Relaxed structures: P63/mmc CuScO2(11-22) on Fd-3m Ge(100)

1 cell of CuScO2(11-22) on 4 of Ge(100), with [1-100] along [001]; the film is strained by +1.7% and −4.3% in the plane and +2.3% along its normal. The learned potential PET-MAD placed the film on the substrate, for up to three pairs of terminations. DFT then relaxed up to 6 Å on each side of the interface, with the rest of the substrate held and the rest of the film rigid, and the same atoms of each slab alone.

The interface (24 Cu, 64 Ge, 8 H, 48 O and 24 Sc atoms), relaxed in r2SCAN+rVV10:
168
Lattice="4.0008 4.0008 0 -8.0016 8.0016 0 0 0 56" pbc="T T F"
H -1.188 2.007 6.849
H 1.194 2.016 6.843
H -5.189 6.008 6.849
H -2.807 6.016 6.843
H -1.188 6.008 6.849
H 1.194 6.016 6.843
H -5.189 10.009 6.849
H -2.807 10.017 6.843
Ge 0.005 2.009 7.788
Ge -3.996 6.01 7.788
Ge 0.005 6.01 7.788
Ge -3.996 10.011 7.788
Ge 0.003 0.008 9.165
Ge -3.997 4.009 9.165
Ge 0.003 4.009 9.165
Ge -3.997 8.01 9.165
Ge -1.997 4.005 10.574
Ge 2.004 4.005 10.574
Ge -5.998 8.006 10.574
Ge -1.997 8.006 10.574
Ge -2 2.005 11.995
Ge 2.001 2.005 11.995
Ge -6 6.005 11.995
Ge -2 6.005 11.995
Ge 0 2 13.412
Ge -4.001 6.001 13.412
Ge 0 6.001 13.412
Ge -4.001 10.002 13.412
Ge 0 0 14.826
Ge -4.001 4.001 14.826
Ge 0 4.001 14.826
Ge -4.001 8.002 14.826
Ge -2 4.001 16.241
Ge 2 4.001 16.241
Ge -6.001 8.002 16.241
Ge -2 8.002 16.241
Ge -2 2 17.655
Ge 2 2 17.655
Ge -6.001 6.001 17.655
Ge -2 6.001 17.655
Ge 0 2 19.07
Ge -4.001 6.001 19.07
Ge 0 6.001 19.07
Ge -4.001 10.002 19.07
Ge 0 0 20.485
Ge -4.001 4.001 20.485
Ge 0 4.001 20.485
Ge -4.001 8.002 20.485
Ge -2 4.001 21.899
Ge 2 4.001 21.899
Ge -6.001 8.002 21.899
Ge -2 8.002 21.899
Ge -2 2 23.313
Ge 2 2 23.313
Ge -6.001 6.001 23.313
Ge -2 6.001 23.313
Ge 0.002 5.991 24.674
Ge -4.004 9.992 24.675
Ge 0.009 2.063 24.783
Ge -4.004 5.935 24.784
Ge -3.98 8.022 26.098
Ge -4.03 11.969 26.076
Ge -0.026 4.134 26.217
Ge 0.044 7.856 26.204
Ge -6.021 7.998 27.44
Ge 2.064 4.252 27.571
Ge -2.041 7.724 27.56
Ge -2.001 4.068 27.747
Ge -5.312 5.79 28.633
Ge 1.394 2.184 28.664
Ge -1.201 2.106 29.128
Ge -2.743 5.989 29.268
O -5.52 9.947 30.146
Sc -5.902 7.951 30.328
O -2.339 9.896 30.306
Cu -1.24 8.621 31.107
Cu -0.683 1.484 31.291
O 0.015 7.445 31.553
O -7.433 8.06 31.567
Sc -4.082 10.08 31.646
Sc -2.063 4.044 31.683
O -4.634 8.038 31.841
O -0.113 4.51 31.912
Cu -3.417 6.813 32.406
Cu 1.08 3.331 32.508
O -2.269 5.575 33.04
Sc -0.207 6.164 33.109
O -5.591 10.226 33.078
Sc -6.205 8.199 33.322
O -2.194 2.853 33.388
O -2.882 10.195 33.402
Cu -0.954 1.678 33.925
Cu -1.672 8.961 33.952
O 0.194 0.453 34.601
O -0.463 7.781 34.587
Sc -2.453 4.425 34.807
Sc -4.434 10.429 34.825
O -0.447 5.091 35.012
O -5.102 8.424 35.038
Cu 0.75 3.877 35.568
Cu -3.896 7.219 35.597
O 1.982 2.678 36.133
O -2.691 6.008 36.133
Sc -0.709 6.694 36.378
Sc -6.706 8.696 36.376
O -2.726 3.375 36.622
O -3.391 10.712 36.621
Cu -1.517 2.177 37.165
Cu -2.181 9.512 37.161
O -0.314 0.973 37.714
O -0.986 8.304 37.714
Sc -3.004 4.988 37.958
Sc -5.001 10.992 37.956
O -1.021 5.671 38.203
O -5.687 9.007 38.202
Cu 0.188 4.472 38.745
Cu -4.477 7.807 38.741
O 1.391 3.269 39.294
O -3.282 6.599 39.294
Sc 0.705 1.285 39.537
Sc -1.299 7.284 39.539
O -3.317 3.966 39.783
O -3.982 11.302 39.782
Cu -2.107 2.767 40.326
Cu -2.772 10.103 40.322
O -0.905 1.564 40.875
O -1.577 8.895 40.875
Sc 2.41 3.581 41.117
Sc -3.595 5.579 41.119
O -1.612 6.261 41.364
O -6.278 9.597 41.363
Cu -0.402 5.063 41.906
Cu -5.068 8.398 41.903
O 0.8 3.859 42.455
O -3.873 7.19 42.455
Sc 0.114 1.876 42.698
Sc -1.89 7.875 42.7
O 3.429 3.892 42.943
O -3.908 4.556 42.944
Cu -2.71 3.324 43.509
Cu -3.375 10.669 43.509
O -2.166 9.46 44.05
O -1.478 2.134 44.081
Sc 1.869 4.12 44.223
Sc -4.184 6.148 44.3
O -2.133 6.758 44.43
O 1.197 2.13 44.498
Cu -0.846 5.593 44.869
Cu -5.572 8.942 45.095
O 0.258 4.396 45.635
O -4.372 7.704 45.632
Sc -2.385 8.338 45.805
Sc -0.371 2.358 45.969
O 2.987 4.332 46.04
O -4.361 4.977 46.02
Cu -3.243 3.675 46.555
Cu -3.859 11.052 46.583
Cu -1.757 5.47 47.079
O -2.057 2.5 47.196
O -2.615 9.891 47.172
Sc 1.428 4.565 47.258
O 0.844 2.692 47.586
Sc -4.635 6.582 47.636
O -2.479 7.104 47.592
Cu -5.87 9.502 48.018
O -4.671 8.337 48.683
Sc -2.664 8.69 48.816
O -4.925 5.389 49.139

The strained slab of P63/mmc CuScO2(11-22) alone (24 Cu, 48 O and 24 Sc atoms), relaxed in r2SCAN+rVV10:
96
Lattice="4.0008 4.0008 0 -8.0016 8.0016 0 0 0 33.6" pbc="T T F"
O -5.178 9.772 7.208
Sc -5.797 7.987 7.512
O -2.19 9.997 7.701
Cu -1.131 8.669 8.303
Cu 0.064 2.082 8.745
O -0.058 7.251 8.706
O -7.413 8.29 8.698
Sc -3.989 10.112 8.703
Sc -2.202 3.913 9.014
O -0.207 3.99 9.03
O -4.601 8.063 9.15
Cu -3.521 6.734 9.729
Cu 1.296 3.613 10.055
O -2.294 5.49 10.235
O -5.47 10.303 10.32
Sc -0.305 6.159 10.392
Sc -6.2 8.283 10.506
O -2.315 2.78 10.674
O -2.791 10.295 10.662
Cu -1.107 1.552 11.224
Cu -1.618 9.027 11.173
O -0.502 7.731 11.79
O 0.198 0.485 11.862
Sc -4.365 10.42 12.02
Sc -2.477 4.393 12.078
O -0.475 5.053 12.226
O -5.091 8.429 12.27
Cu 0.794 3.874 12.741
Cu -3.903 7.199 12.806
O 1.988 2.665 13.367
O -2.685 5.996 13.367
Sc -0.702 6.681 13.612
Sc -6.7 8.683 13.61
O -2.72 3.362 13.856
O -3.385 10.699 13.855
Cu -1.51 2.164 14.399
Cu -2.175 9.499 14.395
O -0.308 0.96 14.948
O -0.98 8.291 14.948
Sc -2.998 4.976 15.192
Sc -4.995 10.979 15.19
O -1.015 5.658 15.437
O -5.681 8.994 15.436
Cu 0.195 4.46 15.979
Cu -4.471 7.794 15.976
O 1.397 3.256 16.529
O -3.275 6.586 16.528
Sc 0.711 1.272 16.771
Sc -1.293 7.271 16.773
O -3.311 3.953 17.017
O -3.976 11.29 17.016
Cu -2.101 2.755 17.56
Cu -2.765 10.09 17.556
O -0.898 1.551 18.109
O -1.57 8.882 18.109
Sc 2.416 3.568 18.351
Sc -3.589 5.566 18.353
O -1.606 6.249 18.598
O -6.271 9.585 18.597
Cu -0.396 5.05 19.14
Cu -5.061 8.385 19.137
O 0.807 3.846 19.69
O -3.866 7.177 19.689
Sc 0.121 1.863 19.932
Sc -1.883 7.862 19.934
O 3.435 3.879 20.177
O -3.901 4.544 20.179
Cu -2.703 3.311 20.743
Cu -3.369 10.656 20.743
O -1.472 2.122 21.315
O -2.16 9.447 21.284
Sc 1.875 4.107 21.457
Sc -4.177 6.136 21.534
O 1.203 2.117 21.733
O -2.126 6.746 21.665
Cu -0.84 5.581 22.103
Cu -5.565 8.929 22.33
O 0.264 4.383 22.869
O -4.365 7.691 22.866
Sc -2.378 8.326 23.039
Sc -0.365 2.345 23.203
O 2.994 4.319 23.274
O -4.354 4.964 23.254
Cu -3.236 3.662 23.789
Cu -3.853 11.04 23.817
Cu -1.75 5.458 24.313
O -2.051 2.487 24.43
O -2.608 9.878 24.406
Sc 1.435 4.552 24.493
O 0.85 2.679 24.82
O -2.472 7.091 24.826
Sc -4.629 6.569 24.87
Cu -5.864 9.489 25.253
O -4.664 8.324 25.917
Sc -2.658 8.678 26.05
O -4.918 5.376 26.373

The interface (24 Cu, 64 Ge, 8 H, 48 O and 24 Sc atoms), relaxed in r2SCAN+rVV10:
168
Lattice="4.0008 4.0008 0 -8.0016 8.0016 0 0 0 56" pbc="T T F"
H -1.188 2.007 7.369
H 1.194 2.016 7.364
H -5.189 6.008 7.369
H -2.807 6.016 7.364
H -1.188 6.008 7.369
H 1.194 6.016 7.364
H -5.189 10.009 7.369
H -2.807 10.017 7.364
Ge 0.005 2.009 8.308
Ge -3.996 6.01 8.308
Ge 0.005 6.01 8.308
Ge -3.996 10.011 8.308
Ge 0.003 0.008 9.686
Ge -3.997 4.009 9.686
Ge 0.003 4.009 9.686
Ge -3.997 8.01 9.686
Ge -1.997 4.005 11.095
Ge 2.004 4.005 11.095
Ge -5.998 8.006 11.095
Ge -1.997 8.006 11.095
Ge -2 2.005 12.516
Ge 2.001 2.005 12.516
Ge -6 6.005 12.516
Ge -2 6.005 12.516
Ge 0 2 13.932
Ge -4.001 6.001 13.932
Ge 0 6.001 13.932
Ge -4.001 10.002 13.932
Ge 0 0 15.347
Ge -4.001 4.001 15.347
Ge 0 4.001 15.347
Ge -4.001 8.002 15.347
Ge -2 4.001 16.761
Ge 2 4.001 16.761
Ge -6.001 8.002 16.761
Ge -2 8.002 16.761
Ge -2 2 18.176
Ge 2 2 18.176
Ge -6.001 6.001 18.176
Ge -2 6.001 18.176
Ge 0 2 19.59
Ge -4.001 6.001 19.59
Ge 0 6.001 19.59
Ge -4.001 10.002 19.59
Ge 0 0 21.005
Ge -4.001 4.001 21.005
Ge 0 4.001 21.005
Ge -4.001 8.002 21.005
Ge -2 4.001 22.419
Ge 2 4.001 22.419
Ge -6.001 8.002 22.419
Ge -2 8.002 22.419
Ge -2 2 23.834
Ge 2 2 23.834
Ge -6.001 6.001 23.834
Ge -2 6.001 23.834
Ge -0.02 6.056 25.223
Ge -3.976 9.958 25.178
Ge -0.015 1.956 25.278
Ge -3.99 6.043 25.32
Ge -0.081 4.046 26.573
Ge -3.955 11.862 26.629
Ge -4.001 4.01 26.722
Ge -3.978 8.111 26.743
Ge 1.94 3.839 27.849
Ge -1.994 3.922 28.141
Ge -5.997 8.089 28.166
Ge -1.956 8.12 28.237
Ge -1.479 1.735 29.23
Ge 0.998 2.088 29.373
Ge -2.307 6.027 29.509
Ge -5.067 6.169 29.543
Cu 2.19 3.876 30.666
O -1.252 6.131 30.984
O -4.349 10.681 31.036
O -5.556 6.772 31.289
Sc -5.192 8.921 31.265
Sc 0.867 6.609 31.371
O -1.282 3.252 31.673
Cu 0.277 2.274 31.815
Cu -4.571 5.556 32.226
O -3.465 4.22 32.64
O -6.661 8.94 32.62
Sc -1.441 4.886 32.748
Sc -3.314 10.922 32.7
O -3.96 8.895 32.942
O 0.593 5.501 32.992
Cu 1.837 4.254 33.431
Cu -2.807 7.689 33.62
O 3.11 3.148 34.104
O -1.609 6.48 34.2
Sc 0.404 7.1 34.418
Sc -5.528 9.125 34.377
O -6.202 7.131 34.546
O -1.597 3.767 34.573
Cu -0.363 2.587 35.145
Cu -5.008 5.917 35.103
O 0.86 1.386 35.707
O -3.836 4.703 35.731
Sc -1.812 5.337 35.942
Sc -3.794 11.379 35.912
O -4.447 9.368 36.15
O 0.197 6.005 36.166
Cu 1.417 4.81 36.714
Cu -3.249 8.145 36.71
O 2.619 3.606 37.263
O -2.053 6.936 37.263
Sc -0.071 7.622 37.507
Sc -6.069 9.624 37.505
O -2.089 4.303 37.752
O -6.755 7.639 37.751
Cu -0.879 3.105 38.294
Cu -5.545 6.439 38.291
O 0.323 1.901 38.843
O -4.349 5.231 38.843
Sc 3.638 3.918 39.086
Sc -2.367 5.917 39.088
O -0.384 6.599 39.332
O -5.05 9.935 39.331
Cu 0.826 5.401 39.875
Cu -3.84 8.735 39.871
O 2.029 4.197 40.424
O -2.644 7.527 40.424
Sc 1.342 2.213 40.666
Sc -0.662 8.212 40.668
O -2.679 4.894 40.913
O -7.345 8.23 40.912
Cu -1.47 3.696 41.455
Cu -6.135 7.03 41.452
O -0.267 2.492 42.005
O -4.94 5.822 42.004
Sc 3.048 4.509 42.247
Sc -2.957 6.507 42.249
O 2.361 2.524 42.492
O -0.974 7.19 42.493
Cu 0.235 5.991 43.036
Cu -4.43 9.326 43.032
O 1.438 4.787 43.585
O -3.235 8.118 43.585
Sc 0.749 2.787 43.81
Sc -1.221 8.783 43.864
O 0.154 0.732 44.006
O -3.184 5.413 44.038
Cu -6.583 7.594 44.628
Cu -1.997 4.195 44.671
O -0.784 2.975 45.221
O -5.423 6.357 45.231
Sc 2.565 4.975 45.306
Sc -3.422 6.966 45.362
O 1.917 2.982 45.486
O -1.456 7.654 45.615
Cu -4.949 9.544 45.636
Cu -0.221 6.44 46.174
O 0.992 5.201 46.78
O -3.764 8.694 46.884
O -0.205 1.093 47.072
Sc 0.423 3.135 47.06
O -3.523 5.784 47.123
Sc -1.614 9.189 47.208
Cu -2.336 4.469 47.572
Cu -6.895 7.979 47.684
Cu -4.791 10.08 47.929
O -1.22 3.229 48.297
Sc 2.248 5.291 48.315
O -5.66 6.884 48.383
Sc -3.666 7.297 48.438
O 1.924 3.292 48.499
O -1.869 7.902 48.638

The strained slab of P63/mmc CuScO2(11-22) alone (24 Cu, 48 O and 24 Sc atoms), relaxed in r2SCAN+rVV10:
96
Lattice="4.0008 4.0008 0 -8.0016 8.0016 0 0 0 32" pbc="T T F"
O -1.524 1.953 7.014
Cu 2.745 4.13 7.061
O -4.56 10.501 7.326
O -1.067 5.78 7.389
Sc 0.688 6.489 7.635
Sc -5.079 8.661 7.766
O -5.623 6.74 7.891
Cu -0.081 1.857 8.149
Cu -4.505 5.472 8.492
O -3.317 4.138 8.856
O -6.663 9.02 8.953
Sc -3.33 10.91 8.996
Sc -1.425 5.018 9.119
O 0.623 5.485 9.424
O -3.945 8.9 9.379
Cu 1.901 4.333 9.958
Cu -2.785 7.702 10.038
O 3.125 3.138 10.505
O -1.575 6.488 10.543
Sc 0.468 7.105 10.739
Sc -5.571 9.16 10.753
O -1.555 3.771 10.893
O -6.2 7.142 10.879
Cu -4.991 5.925 11.434
Cu -0.365 2.571 11.501
O 0.852 1.381 12.086
O -3.802 4.715 12.065
Sc -1.771 5.325 12.303
Sc -3.76 11.348 12.263
O 0.227 6.016 12.51
O -4.443 9.348 12.507
Cu 1.439 4.806 13.064
Cu -3.227 8.141 13.06
O 2.641 3.603 13.613
O -2.032 6.933 13.613
Sc -0.049 7.618 13.857
Sc -6.047 9.621 13.855
O -2.067 4.3 14.102
O -6.733 7.636 14.101
Cu -0.857 3.101 14.644
Cu -5.523 6.436 14.64
O 0.345 1.898 15.193
O -4.328 5.228 15.193
Sc 3.66 3.915 15.436
Sc -2.345 5.913 15.438
O -0.362 6.595 15.682
O -5.028 9.931 15.681
Cu 0.848 5.397 16.225
Cu -3.818 8.732 16.221
O 2.05 4.193 16.774
O -2.622 7.524 16.774
Sc 1.364 2.21 17.016
Sc -0.64 8.209 17.018
O -2.658 4.89 17.263
O -7.324 8.226 17.262
Cu -1.448 3.692 17.805
Cu -6.114 7.027 17.801
O -0.246 2.488 18.354
O -4.918 5.819 18.354
Sc 3.069 4.505 18.597
Sc -2.936 6.504 18.599
O 2.383 2.52 18.842
O -0.953 7.186 18.843
Cu 0.257 5.988 19.386
Cu -4.408 9.322 19.382
O 1.46 4.784 19.935
O -3.213 8.114 19.935
Sc 0.771 2.784 20.16
Sc -1.199 8.78 20.214
O 0.176 0.729 20.356
O -3.162 5.409 20.388
Cu -1.975 4.192 21.021
Cu -6.561 7.59 20.978
O -0.762 2.972 21.571
O -5.401 6.353 21.581
Sc 2.586 4.972 21.656
Sc -3.401 6.962 21.712
O 1.939 2.978 21.835
O -1.435 7.651 21.965
Cu -4.928 9.54 21.986
Cu -0.199 6.436 22.524
O 1.014 5.197 23.13
O -3.742 8.691 23.234
O -0.183 1.089 23.421
Sc 0.445 3.131 23.41
O -3.501 5.78 23.473
Sc -1.592 9.186 23.558
Cu -2.314 4.465 23.922
Cu -6.873 7.976 24.034
Cu -4.769 10.077 24.279
O -1.198 3.226 24.646
Sc 2.269 5.287 24.665
O -5.639 6.88 24.732
O 1.946 3.288 24.849
Sc -3.644 7.293 24.788
O -1.847 7.899 24.988

The interface (24 Cu, 64 Ge, 8 H, 48 O and 24 Sc atoms), relaxed in r2SCAN+rVV10:
168
Lattice="4.0008 4.0008 0 -8.0016 8.0016 0 0 0 56" pbc="T T F"
H -1.188 2.007 6.645
H 1.194 2.016 6.64
H -5.189 6.008 6.645
H -2.807 6.016 6.64
H -1.188 6.008 6.645
H 1.194 6.016 6.64
H -5.189 10.009 6.645
H -2.807 10.017 6.64
Ge 0.005 2.009 7.585
Ge -3.996 6.01 7.585
Ge 0.005 6.01 7.585
Ge -3.996 10.011 7.585
Ge 0.003 0.008 8.962
Ge -3.997 4.009 8.962
Ge 0.003 4.009 8.962
Ge -3.997 8.01 8.962
Ge -1.997 4.005 10.371
Ge 2.004 4.005 10.371
Ge -5.998 8.006 10.371
Ge -1.997 8.006 10.371
Ge -2 2.005 11.792
Ge 2.001 2.005 11.792
Ge -6 6.005 11.792
Ge -2 6.005 11.792
Ge 0 2 13.209
Ge -4.001 6.001 13.209
Ge 0 6.001 13.209
Ge -4.001 10.002 13.209
Ge 0 0 14.623
Ge -4.001 4.001 14.623
Ge 0 4.001 14.623
Ge -4.001 8.002 14.623
Ge -2 4.001 16.038
Ge 2 4.001 16.038
Ge -6.001 8.002 16.038
Ge -2 8.002 16.038
Ge -2 2 17.452
Ge 2 2 17.452
Ge -6.001 6.001 17.452
Ge -2 6.001 17.452
Ge 0 2 18.867
Ge -4.001 6.001 18.867
Ge 0 6.001 18.867
Ge -4.001 10.002 18.867
Ge 0 0 20.281
Ge -4.001 4.001 20.281
Ge 0 4.001 20.281
Ge -4.001 8.002 20.281
Ge -2 4.001 21.696
Ge 2 4.001 21.696
Ge -6.001 8.002 21.696
Ge -2 8.002 21.696
Ge -2 2 23.11
Ge 2 2 23.11
Ge -6.001 6.001 23.11
Ge -2 6.001 23.11
Ge -0.014 6.022 24.481
Ge -4.005 9.978 24.464
Ge 0.008 2.042 24.567
Ge -3.992 5.956 24.591
Ge -3.975 8.032 25.927
Ge -3.969 11.945 25.862
Ge -0.059 4.115 25.975
Ge -0.014 7.896 26.03
Ge 2.038 4.134 27.255
Ge -5.987 7.821 27.308
Ge -2.044 7.973 27.439
Ge -2.029 4.058 27.521
Ge 1.503 1.987 28.327
Ge -1.111 1.968 28.75
Ge -5.452 5.929 28.858
Ge -2.827 6.079 28.853
O -5.439 10.271 29.801
Cu 1.454 3.663 30.427
O 0.104 4.799 30.734
Sc -3.719 10.476 30.797
Sc -1.857 4.33 30.893
O 0.207 7.763 31.073
O -7.231 8.311 31.053
Cu -0.573 1.545 31.215
Cu -1.022 9 31.478
O -1.612 2.708 32.178
O -2.243 10.132 32.231
Sc 0.333 6.126 32.252
Sc -5.843 8.185 32.523
O -4.909 10.045 32.519
O -1.671 5.439 32.608
Cu 1.858 3.287 33.081
Cu -2.937 6.572 33.197
O 0.637 4.457 33.737
O -4.138 7.804 33.721
Sc -1.376 3.821 33.941
Sc -3.38 9.749 33.948
O 0.605 7.178 34.144
O -6.817 7.814 34.224
Cu -0.579 8.383 34.739
Cu 0.011 1.01 34.836
O -1.167 2.25 35.324
O -1.812 9.562 35.319
Sc 0.819 5.598 35.486
Sc -5.173 7.571 35.554
O -1.179 4.932 35.734
O -4.514 9.589 35.727
Cu 2.281 2.806 36.302
Cu -2.386 6.142 36.298
O 1.077 4.008 36.851
O -3.594 7.337 36.851
Sc -0.907 3.322 37.093
Sc -2.909 9.32 37.095
O 1.109 6.637 37.339
O -6.228 7.302 37.34
Cu -0.091 7.847 37.878
Cu -7.426 8.512 37.882
O -0.628 1.712 38.431
O -1.299 9.042 38.431
Sc 1.389 5.027 38.674
Sc -4.614 7.024 38.676
O -0.596 4.341 38.919
O -3.932 9.007 38.92
Cu -1.796 5.551 39.459
Cu -5.13 10.217 39.463
O 1.667 3.417 40.012
O -3.004 6.746 40.012
Sc -0.316 2.731 40.254
Sc -2.319 8.729 40.256
O 1.7 6.046 40.5
O -5.637 6.711 40.501
Cu 0.5 7.256 41.039
Cu -6.835 7.921 41.043
O -0.038 1.122 41.592
O -0.708 8.451 41.592
Sc 1.98 4.436 41.835
Sc -4.024 6.433 41.837
O -0.005 3.75 42.08
O -3.341 8.416 42.081
Cu -1.205 4.96 42.62
Cu -4.54 9.626 42.624
O 2.258 2.827 43.173
O -2.413 6.156 43.173
Sc 0.255 2.157 43.437
Sc -1.753 8.177 43.361
O 2.245 5.502 43.614
O -5.115 6.193 43.612
Cu 1.061 6.731 44.139
Cu -6.326 7.377 44.233
O -0.122 7.956 44.702
O 0.474 0.584 44.802
Sc 2.476 3.918 44.938
Sc -3.536 5.992 44.978
O 0.481 3.263 45.206
O -2.817 7.941 45.166
Cu -4.016 9.155 45.708
Cu -0.687 4.496 45.822
O -1.949 5.712 46.339
O -5.261 10.298 46.313
Sc -1.122 7.634 46.402
Sc 0.724 1.665 46.705
O 2.688 5.008 46.768
O -4.611 5.649 46.769
Cu -5.911 6.825 47.174
Cu 1.356 6.079 47.356
Sc 2.957 3.424 47.945
O 0.171 7.32 47.85
O -7.118 7.959 47.853
Sc -2.891 5.038 48.065
O 1.09 2.859 48.325
Cu -0.237 4.027 48.745
O -1.569 5.038 49.349

The strained slab of P63/mmc CuScO2(11-22) alone (24 Cu, 48 O and 24 Sc atoms), relaxed in r2SCAN+rVV10:
96
Lattice="4.0008 4.0008 0 -8.0016 8.0016 0 0 0 33.6" pbc="T T F"
O 2.638 2.7 6.92
Cu 1.314 3.721 7.528
O -0.024 4.867 7.945
Sc -4.058 10.734 8.206
Sc -1.89 4.319 8.317
O 0.186 7.782 8.422
O -7.1 8.448 8.411
Cu -0.267 1.684 8.945
Cu -1.015 8.933 9.076
O -1.619 2.741 9.502
O -2.317 10.102 9.483
Sc 0.348 6.069 9.55
Sc -5.814 8.114 9.861
O -4.978 10.031 9.931
O -1.673 5.446 9.95
Cu 1.748 3.242 10.421
Cu -2.928 6.565 10.574
O 0.591 4.48 11.058
O -4.121 7.788 11.101
Sc -1.403 3.824 11.319
Sc -3.379 9.735 11.27
O 0.594 7.164 11.465
O -6.821 7.782 11.562
Cu -0.599 8.377 12.033
Cu 0.01 1.016 12.122
O -1.175 2.241 12.659
O -1.814 9.55 12.662
Sc 0.811 5.594 12.826
Sc -5.192 7.575 12.903
O -1.187 4.926 13.084
O -4.519 9.586 13.073
Cu 2.271 2.798 13.645
Cu -2.396 6.134 13.641
O 1.067 4.001 14.194
O -3.604 7.33 14.194
Sc -0.917 3.315 14.436
Sc -2.919 9.312 14.438
O 1.099 6.629 14.682
O -6.238 7.294 14.683
Cu -0.101 7.84 15.222
Cu -7.436 8.504 15.225
O -0.638 1.705 15.774
O -1.309 9.035 15.774
Sc 1.379 5.02 16.017
Sc -4.624 7.016 16.019
O -0.606 4.334 16.262
O -3.942 8.999 16.263
Cu -1.806 5.544 16.802
Cu -5.14 10.209 16.806
O 1.658 3.41 17.355
O -3.014 6.739 17.355
Sc -0.326 2.724 17.597
Sc -2.329 8.722 17.599
O 1.69 6.039 17.843
O -5.647 6.704 17.844
Cu 0.49 7.249 18.383
Cu -6.845 7.914 18.386
O -0.048 1.114 18.936
O -0.718 8.444 18.935
Sc 1.97 4.429 19.178
Sc -4.034 6.426 19.18
O -0.015 3.743 19.423
O -3.351 8.409 19.424
Cu -1.215 4.953 19.963
Cu -4.55 9.619 19.967
O 2.248 2.82 20.516
O -2.423 6.148 20.516
Sc -1.763 8.169 20.704
Sc 0.245 2.15 20.78
O 2.235 5.494 20.957
O -5.125 6.185 20.955
Cu 1.051 6.724 21.483
Cu -6.336 7.369 21.576
O -0.132 7.949 22.045
O 0.464 0.577 22.145
Sc 2.466 3.911 22.281
Sc -3.546 5.985 22.321
O 0.471 3.255 22.549
O -2.827 7.934 22.509
Cu -4.026 9.148 23.051
Cu -0.697 4.488 23.165
O -1.959 5.704 23.682
Sc -1.132 7.626 23.745
O -5.271 10.291 23.656
Sc 0.714 1.658 24.049
O 2.678 5 24.111
O -4.621 5.642 24.112
Cu -5.921 6.817 24.517
Cu 1.346 6.072 24.7
O 0.161 7.313 25.194
O -7.128 7.952 25.196
Sc 2.947 3.416 25.288
Sc -2.901 5.031 25.408
O 1.08 2.852 25.668
Cu -0.247 4.019 26.088
O -1.579 5.03 26.692
